Relaxed structures from a DFT study of an O vacancy near the interface of SiO2 on Si(001)

They can include metastable forms and reference structures, such as a clean host or a free molecule. Learned potentials proposed many of the starting structures, and made any amorphous part.

A periodic cell (H12O171Si332, charge +1, net moment 1 μB), relaxed in HSE06:
515
Lattice="12.1738 12.1738 0 -12.1738 12.1738 0 -0.3008 0.1299 29.8115" pbc="T T T"
O 0.943 8.354 0.039
O 0.969 20.505 0.034
O 5.977 6.091 0.124
Si -2.836 11.289 0.099
Si 9.364 11.283 0.137
O 5.962 18.253 0.132
O 3.809 13.551 0.246
Si 2.446 8.961 0.415
O -8.467 13.484 0.445
Si 2.461 21.121 0.42
O -1.746 22.309 0.52
Si 4.48 5.599 0.617
Si -5.046 10.495 0.621
Si -10.071 13.049 0.632
Si 2.256 13.1 0.555
Si 4.472 17.726 0.645
Si -4.725 6.612 0.695
Si -0.488 7.742 0.659
O -1.679 10.376 0.713
Si 7.121 10.598 0.653
O -2.598 12.748 0.737
Si 5.285 14.099 0.717
Si -4.708 18.833 0.673
Si -0.442 19.876 0.676
Si -0.302 3.944 0.767
Si -0.26 16.132 0.789
Si -2.633 3.302 0.937
O 9.875 12.515 1.036
Si -2.63 15.631 0.965
Si -7.141 13.896 1.238
Si -9.908 10.942 1.738
Si 2.322 10.985 1.708
Si 3.508 7.353 1.844
Si 3.515 19.515 1.839
Si 7.195 8.617 1.943
Si 1.044 2.457 1.999
Si -0.108 5.914 1.998
Si -4.965 8.564 1.977
Si -1.245 9.478 2.019
Si 6.106 12.266 1.951
Si 1.109 14.614 1.959
Si -0.066 18.081 2.04
Si -1.28 21.623 1.952
Si -3.778 4.977 2.072
Si -6.021 12.078 2.057
Si -2.587 13.634 2.124
Si 4.805 15.914 2.081
Si -7.354 15.997 2.124
Si -3.761 17.26 2.123
Si 9.64 13.585 2.251
Si 0.555 10.402 3.235
Si -8.065 11.517 3.213
Si 4.171 11.564 3.166
Si 0.484 22.573 3.229
Si 2.884 3.131 3.341
Si 1.75 6.643 3.269
Si -6.859 8.001 3.264
Si 5.322 8.02 3.252
Si 2.908 15.315 3.331
Si 1.775 18.83 3.297
Si -1.943 5.567 3.415
Si -3.132 9.088 3.374
Si 9.027 9.1 3.352
Si -0.635 13.917 3.382
Si 6.622 16.46 3.43
Si -0.632 1.793 3.505
Si -4.334 12.861 3.474
Si 7.79 12.868 3.462
Si -5.51 16.484 3.463
Si -1.91 17.774 3.454
Si 1.143 8.534 4.588
Si 4.748 9.808 4.647
Si -8.641 13.395 4.595
Si 3.538 13.398 4.575
Si 1.118 20.718 4.59
Si -1.32 3.696 4.726
Si 2.352 4.929 4.74
Si -6.193 6.175 4.666
Si 5.977 6.201 4.673
Si -7.429 9.773 4.681
Si -3.722 10.954 4.709
Si 8.433 10.967 4.689
Si -0.062 12.122 4.729
Si -1.311 15.827 4.669
Si 2.359 17.088 4.74
Si -2.529 7.341 4.8
Si -4.971 14.655 4.811
Si 7.192 14.662 4.809
Si -2.523 19.551 4.81
Si -0.065 24.288 4.757
Si -0.651 7.969 6.044
Si 2.94 9.153 6.002
Si -5.582 10.373 6.037
Si 6.588 10.37 6.027
Si -10.411 12.785 6.045
Si 1.767 12.795 6.023
Si -6.847 14.01 6.037
Si 5.32 14.01 6.035
Si 0.504 16.465 6.039
Si 2.915 21.324 6.016
Si 0.509 4.307 6.065
Si 4.19 5.537 6.059
Si -4.386 6.734 6.083
Si -1.905 11.556 6.073
Si 10.246 11.559 6.073
Si -3.104 15.246 6.087
Si 9.046 15.254 6.103
Si 4.192 17.699 6.059
Si -4.38 18.919 6.083
Si -0.655 20.156 6.065
Si 1.134 2.46 7.385
Si -3.757 4.906 7.435
Si -0.076 6.136 7.41
Si 3.564 7.355 7.404
Si -4.977 8.558 7.427
Si 7.196 8.566 7.428
Si -1.294 9.753 7.437
Si -9.822 10.971 7.404
Si 2.346 10.972 7.383
Si -6.196 12.199 7.394
Si 5.977 12.197 7.387
Si -2.508 13.404 7.409
Si 9.657 13.408 7.412
Si 1.136 14.633 7.375
Si 4.77 15.849 7.396
Si -7.406 15.854 7.39
Si -3.749 17.077 7.418
Si -0.087 18.295 7.394
Si 3.559 19.517 7.402
Si -1.3 21.942 7.448
Si 2.951 3.08 8.748
Si 4.162 11.575 8.748
Si -4.355 12.815 8.741
Si 7.812 12.812 8.742
Si -0.684 14.034 8.749
Si 2.948 15.253 8.746
Si -0.69 1.859 8.753
Si -1.909 5.52 8.759
Si 1.748 6.727 8.763
Si -6.793 7.937 8.781
Si 5.386 7.938 8.785
Si -3.136 9.143 8.781
Si 0.529 10.395 8.768
Si -8.007 11.579 8.762
Si -5.578 16.445 8.76
Si 6.59 16.444 8.771
Si -1.911 17.693 8.756
Si 1.738 18.89 8.754
Si -3.139 21.321 8.786
Si 0.525 22.578 8.777
Si -1.282 3.693 10.113
Si 2.368 4.899 10.117
Si -2.542 7.303 10.14
Si 1.119 8.55 10.101
Si -7.395 9.767 10.12
Si 4.774 9.769 10.119
Si -3.744 10.997 10.1
Si 8.426 11 10.107
Si -12.256 12.235 10.129
Si -0.08 12.229 10.117
Si -8.618 13.425 10.099
Si 3.555 13.419 10.091
Si -4.947 14.635 10.116
Si 7.226 14.631 10.119
Si -1.283 15.866 10.109
Si 2.365 17.07 10.117
Si -6.19 18.263 10.137
Si 5.981 18.265 10.14
Si -2.544 19.477 10.137
Si 1.116 20.721 10.09
Si 2.944 9.136 11.446
Si -1.92 11.627 11.45
Si -6.787 14.022 11.447
Si 5.385 14.017 11.443
Si 2.94 21.312 11.438
Si -3.117 3.1 11.466
Si 0.564 4.273 11.473
Si 4.166 5.492 11.52
Si -4.363 6.672 11.51
Si -0.701 7.925 11.458
Si -5.569 10.396 11.457
Si 6.6 10.397 11.461
Si 10.249 11.629 11.459
Si -10.434 12.841 11.486
Si 1.742 12.833 11.476
Si -3.118 15.278 11.463
Si 0.561 16.447 11.472
Si 4.162 17.668 11.52
Si -4.363 18.847 11.508
Si -0.702 20.104 11.451
Si -0.037 6.099 12.802
Si -4.991 8.548 12.776
Si 7.18 8.547 12.778
Si -1.348 9.768 12.758
Si -9.847 10.963 12.761
Si 2.326 10.961 12.763
Si -6.181 12.223 12.819
Si 5.99 12.224 12.824
Si -2.499 13.471 12.811
Si 9.674 13.472 12.822
Si -7.373 15.812 12.849
Si 4.803 15.809 12.842
Si -0.038 18.281 12.795
Si 3.527 19.523 12.844
Si -1.348 21.942 12.761
Si 1.183 2.485 12.896
Si -3.732 4.857 12.917
Si 3.529 7.343 12.851
Si 1.187 14.653 12.882
Si -3.732 17.036 12.915
Si -3.19 9.2 14.103
Si 8.982 9.198 14.105
Si 0.494 10.32 14.078
Si -8.035 11.555 14.118
Si 4.135 11.552 14.12
Si -4.349 12.921 14.147
Si 0.496 22.5 14.078
Si -0.682 1.901 14.209
Si -1.818 5.503 14.176
Si 1.732 6.691 14.241
Si -6.804 7.98 14.15
Si 5.372 7.972 14.157
Si 7.82 12.923 14.156
Si -0.677 14.07 14.191
Si -1.82 17.692 14.169
Si 1.732 18.871 14.231
Si -9.126 15.186 14.287
Si 3.05 15.179 14.276
Si -5.6 16.397 14.275
Si 6.573 16.389 14.273
Si -2.455 7.4 15.406
Si -3.805 11.068 15.419
Si 8.369 11.065 15.42
Si -0.105 12.148 15.402
Si -2.464 19.578 15.421
Si -0.1 24.325 15.411
Si -6.196 6.162 15.466
Si 1.049 8.541 15.544
Si -7.399 9.787 15.529
Si 4.77 9.78 15.527
Si -6.197 18.334 15.488
Si 1.051 20.718 15.537
Si -1.253 3.709 15.633
Si 2.499 4.892 15.598
Si -8.579 13.271 15.62
Si 3.59 13.269 15.619
Si -1.235 15.89 15.599
Si 2.506 17.067 15.574
Si -5.028 14.562 15.732
Si 7.137 14.558 15.748
Si -4.229 6.591 16.622
Si -1.895 11.431 16.707
Si 10.279 11.432 16.708
Si -4.229 18.759 16.651
Si -9.34 9.349 16.795
Si 2.831 9.349 16.8
Si -5.733 10.932 16.755
Si 6.439 10.917 16.751
Si -10.393 12.269 16.795
Si 1.772 12.267 16.785
Si -3.266 15.723 16.832
Si -3.294 3.554 16.874
Si 0.683 4.312 16.927
Si -0.929 8.453 16.861
Si 0.697 16.489 16.904
Si -0.923 20.633 16.858
Si 4.303 5.57 17.006
Si -6.635 13.221 16.995
Si 5.53 13.196 16.998
Si 4.31 17.737 16.983
O -3.885 5.066 17.099
O -3.863 17.228 17.102
O -1.44 9.949 17.225
O -1.439 22.125 17.23
O -9.848 10.813 17.301
O 2.325 10.816 17.298
O 0.399 5.763 17.605
O 0.418 17.939 17.584
H -7.386 16.515 17.703
H 4.792 16.509 17.681
O -4.313 7.635 17.87
H -2.137 12.308 17.88
H 10.032 12.311 17.88
O -4.331 19.779 17.921
O 3.074 8.416 18.135
O 6.883 10.141 18.138
O -5.282 10.161 18.144
O 1.083 15.507 18.148
O 3.081 20.58 18.124
O 1.058 3.332 18.177
O -10.894 12.929 18.193
O 1.255 12.926 18.179
O -2.876 15.252 18.35
O -2.967 3.106 18.414
O -0.845 7.829 18.365
O -0.821 20.009 18.359
Si 4.142 7.297 18.642
Si 4.162 19.465 18.61
Si -0.479 6.338 18.828
Si -5.136 8.678 18.777
Si 7.024 8.673 18.806
Si -0.444 18.519 18.816
O -6.623 8.07 18.906
Si 1.595 2.081 19.041
O -1.812 5.456 18.974
O 5.532 8.073 18.954
Si 1.595 14.25 19.019
O -1.777 17.638 18.969
Si -7.557 13.515 19.214
Si 4.611 13.469 19.221
O 3.203 14.313 19.231
O -8.969 14.355 19.241
Si -2.491 16.306 19.526
Si -2.507 4.137 19.585
O -7.84 12.021 19.811
O 4.341 11.986 19.86
O 3.703 6.719 20.12
O 0.444 18.531 20.143
O 3.754 18.883 20.092
O 0.389 6.34 20.167
O -4.344 8.809 20.173
O 7.814 8.848 20.2
O -6.538 14.295 20.205
O 5.632 14.273 20.188
O -3.815 16.767 20.29
O 0.787 1.959 20.439
O 0.783 14.159 20.414
O -1.405 3.39 20.456
O -3.754 4.625 20.456
O -1.43 15.583 20.466
H -10.024 10.993 20.598
H 2.18 10.934 20.669
O -6.129 17.877 20.72
O 6.102 17.913 20.771
H 2.554 20.025 20.989
H 2.414 7.939 21.061
O -3.471 11.141 21.065
O 8.631 11.195 21.126
Si -8.689 11.368 21.054
Si 3.501 11.356 21.125
O -1.581 13.04 21.081
O 10.586 13.037 21.148
O -4.169 13.641 21.118
O 8.017 13.697 21.113
Si -0.642 14.368 21.14
Si -0.636 2.185 21.169
Si 4.7 6.33 21.36
Si -4.891 17.112 21.414
Si 4.727 18.522 21.36
Si -4.9 4.926 21.522
Si -4.047 9.693 21.492
Si 8.122 9.716 21.529
Si -5.611 14.226 21.529
Si 6.547 14.214 21.518
Si 0.544 6.954 21.646
O -7.928 10.075 21.648
Si -3.048 12.591 21.613
Si 0.615 19.204 21.596
O 1.715 8.058 21.71
Si 9.099 12.634 21.666
O 1.895 20.174 21.673
O 4.269 10.097 21.792
O -0.678 20.101 21.924
O -0.835 7.651 22.083
O -5.414 15.732 22.088
O 6.689 15.71 22.106
O -7.105 7.678 22.197
O 5.064 7.651 22.197
O -8.79 12.472 22.235
O 4.02 5.209 22.297
O -5.431 9.792 22.307
O 3.366 12.509 22.256
O 4.017 17.388 22.259
O 6.766 9.731 22.398
O -2.954 9.044 22.464
O -4.301 18.102 22.548
O -2.894 21.292 22.456
O 0.823 5.684 22.607
Si -6.921 9.238 22.575
O 0.702 17.962 22.628
O -0.4 2.666 22.695
Si 5.273 9.185 22.653
O -6.309 13.313 22.68
O 5.871 13.267 22.653
O -0.399 14.83 22.669
O -4.407 5.824 22.774
O -8.359 14.839 23.131
Si -1.66 20.523 23.113
O -2.194 4.6 23.204
Si -1.793 8.245 23.217
O -3.059 12.614 23.231
Si -7.845 13.317 23.222
Si 4.353 13.314 23.24
O 3.89 14.854 23.194
O -2.275 16.675 23.19
O 9.041 12.708 23.284
Si 3.857 16.415 23.541
Si -8.304 16.381 23.555
Si -3.169 17.923 23.684
Si -1.159 3.532 23.829
Si -1.184 15.663 23.811
Si -3.225 5.658 23.863
O -2.235 19.213 23.857
Si 1.098 5.328 24.146
O -2.471 7.06 24.092
Si 1.042 17.518 24.131
O -0.934 9.162 24.241
O -7.181 9.426 24.172
O 2.419 16.705 24.196
O -0.85 21.389 24.22
O 2.483 4.543 24.294
O 5.025 9.255 24.262
O -0.725 12.394 24.379
O 11.306 12.431 24.488
Si -2.201 13.025 24.521
Si 9.86 13.135 24.598
O -7.114 16.566 24.64
O 5.007 16.722 24.643
O -2.058 2.547 24.733
O -0.065 4.34 24.701
O 4.294 12.639 24.72
O -7.933 12.671 24.715
O -2.023 14.617 24.707
O -0.121 16.521 24.674
O 1.148 6.697 24.986
O 1.781 11.912 25.026
O -10.475 12.036 24.981
O 1.152 18.84 25.035
O -3.871 17.688 25.099
O 4.774 19.252 25.156
O -3.775 5.121 25.276
O 5.044 6.874 25.305
Si 5.509 8.392 25.546
Si -6.757 8.527 25.454
O -5.134 8.522 25.63
Si 0.286 12.119 25.596
Si -11.949 12.171 25.629
O 7.123 8.471 25.725
Si -9.09 12.3 25.784
Si 3.16 12.251 25.808
O -2.907 12.441 25.833
Si 4.92 17.802 25.841
Si -0.97 21.567 25.83
Si -1.011 9.366 25.851
O 9.087 12.68 25.919
Si -7.111 17.559 25.914
O -2.557 21.605 26.111
O -2.597 9.382 26.163
O -0.26 10.745 26.294
O -0.223 22.933 26.317
Si 1.149 7.386 26.441
O 2.281 8.541 26.483
Si 1.121 19.54 26.481
O 2.26 20.687 26.537
O 0.311 1.314 26.611
O -0.283 8.131 26.629
Si -4.132 9.296 26.643
O 0.363 13.455 26.553
Si -4.201 17.299 26.611
O -0.3 20.312 26.621
Si -4.433 5.109 26.742
Si 8.118 9.32 26.677
O -8.889 11.017 26.74
O 6.261 17.919 26.72
O 3.751 5.086 26.792
O -4.725 10.812 26.786
O 7.487 10.804 26.801
O 3.436 10.982 26.766
O 2.947 13.535 26.78
O -9.266 13.566 26.792
O -3.751 15.773 26.809
O -5.802 17.381 26.837
O 3.662 17.402 26.753
O 4.832 8.874 26.94
O -7.37 9.012 26.878
Si -3.755 12.061 27.131
Si 8.293 12.147 27.194
O 7.467 15.775 27.231
Si -8.866 9.494 27.269
Si 3.357 9.453 27.271
O 1.461 6.199 27.523
Si -10.627 14.093 27.499
Si 1.58 14.077 27.465
O 1.757 15.701 27.623
O -3.413 18.258 27.649
O 1.378 18.364 27.586
O 1.734 3.536 27.673
O -3.475 5.956 27.748
O -4.48 13.407 27.698
Si 2.507 4.975 27.797
O 7.277 13.252 27.764
Si 2.473 17.166 27.806
Si -3.466 14.693 27.963
O -4.09 8.535 28.072
O 8.221 8.627 28.135
O -2.809 11.518 28.33
O 9.318 11.768 28.387
Si 7.279 14.721 28.428
Si -3.484 7.209 28.802
Si -3.42 19.412 28.797
O -9.164 9.411 28.865
O 2.999 9.364 28.852
O -10.912 13.375 28.929
O 1.271 13.378 28.896
H -0.184 4.273 29.17
H -6.203 10.468 29.231
H 6.037 10.514 29.22
H -0.188 16.508 29.185
O 3.165 5.173 29.274
O 5.885 14.788 29.266
O 3.16 17.337 29.267
O -1.967 7.526 29.351
O 8.542 14.996 29.39
O -3.76 15.426 29.382
O -1.902 19.615 29.373
